Relaxed structures: ThOHI

In ThOHI, every Th atom was replaced by Zr, Ce or Hf. Each began in the structure of ThOHI, and the atoms and the lattice relaxed within its symmetry.

ZrOHI (R-3m), relaxed in rVV10 (our DFT code):
{"group": "R-3m", "cell": {"a": 3.685, "c": 33.422}, "sites": [["H", "6c", 0, 0, 0.4485], ["I", "6c", 0, 0, 0.2799], ["O", "6c", 0, 0, 0.1875], ["Zr", "6c", 0, 0, 0.1229]]}

ZrOHI (R-3m), relaxed in HSE06+D3(BJ) (our DFT code):
{"group": "R-3m", "cell": {"a": 3.588, "c": 32.297}, "sites": [["H", "6c", 0, 0, 0.4468], ["I", "6c", 0, 0, 0.2808], ["O", "6c", 0, 0, 0.1879], ["Zr", "6c", 0, 0, 0.122]]}

CeOHI (R-3m), relaxed in rVV10 (our DFT code):
{"group": "R-3m", "cell": {"a": 3.93, "c": 34.216}, "sites": [["Ce", "6c", 0, 0, 0.1213], ["H", "6c", 0, 0, 0.4452], ["I", "6c", 0, 0, 0.2836], ["O", "6c", 0, 0, 0.1889]]}

CeOHI (R-3m), relaxed in HSE06+D3(BJ) (our DFT code):
{"group": "R-3m", "cell": {"a": 3.806, "c": 32.972}, "sites": [["Ce", "6c", 0, 0, 0.1203], ["H", "6c", 0, 0, 0.4442], ["I", "6c", 0, 0, 0.2837], ["O", "6c", 0, 0, 0.1891]]}

HfOHI (R-3m), relaxed in rVV10 (our DFT code):
{"group": "R-3m", "cell": {"a": 3.669, "c": 33.337}, "sites": [["H", "6c", 0, 0, 0.4489], ["Hf", "6c", 0, 0, 0.123], ["I", "6c", 0, 0, 0.2797], ["O", "6c", 0, 0, 0.1874]]}

HfOHI (R-3m), relaxed in LDA (VASP):
{"group": "R-3m", "cell": {"a": 3.559, "c": 32.553}, "sites": [["H", "6c", 0, 0, 0.4477], ["Hf", "6c", 0, 0, 0.1229], ["I", "6c", 0, 0, 0.279], ["O", "6c", 0, 0, 0.1874]]}

HfOHI (R-3m), relaxed in HSE06+D3(BJ) (our DFT code):
{"group": "R-3m", "cell": {"a": 3.581, "c": 32.278}, "sites": [["H", "6c", 0, 0, 0.4473], ["Hf", "6c", 0, 0, 0.1221], ["I", "6c", 0, 0, 0.2807], ["O", "6c", 0, 0, 0.1877]]}

ZrOHI (R-3m), held on the lattice of ThOHI, relaxed in r2SCAN+D3(BJ) (our DFT code):
{"group": "R-3m", "cell": {"a": 3.992, "c": 34.504}, "sites": [["H", "6c", 0, 0, 0.4575], ["I", "6c", 0, 0, 0.2706], ["O", "6c", 0, 0, 0.1847], ["Zr", "6c", 0, 0, 0.1274]]}

ZrOHI (R-3m), held on the lattice of ThOHI, relaxed in rVV10 (our DFT code):
{"group": "R-3m", "cell": {"a": 4.032, "c": 34.508}, "sites": [["H", "6c", 0, 0, 0.4564], ["I", "6c", 0, 0, 0.2724], ["O", "6c", 0, 0, 0.1851], ["Zr", "6c", 0, 0, 0.1268]]}

ZrOHI (R-3m), held on the lattice of ThOHI, relaxed in HSE06+D3(BJ) (our DFT code):
{"group": "R-3m", "cell": {"a": 3.94, "c": 33.557}, "sites": [["H", "6c", 0, 0, 0.4559], ["I", "6c", 0, 0, 0.2728], ["O", "6c", 0, 0, 0.1853], ["Zr", "6c", 0, 0, 0.1264]]}
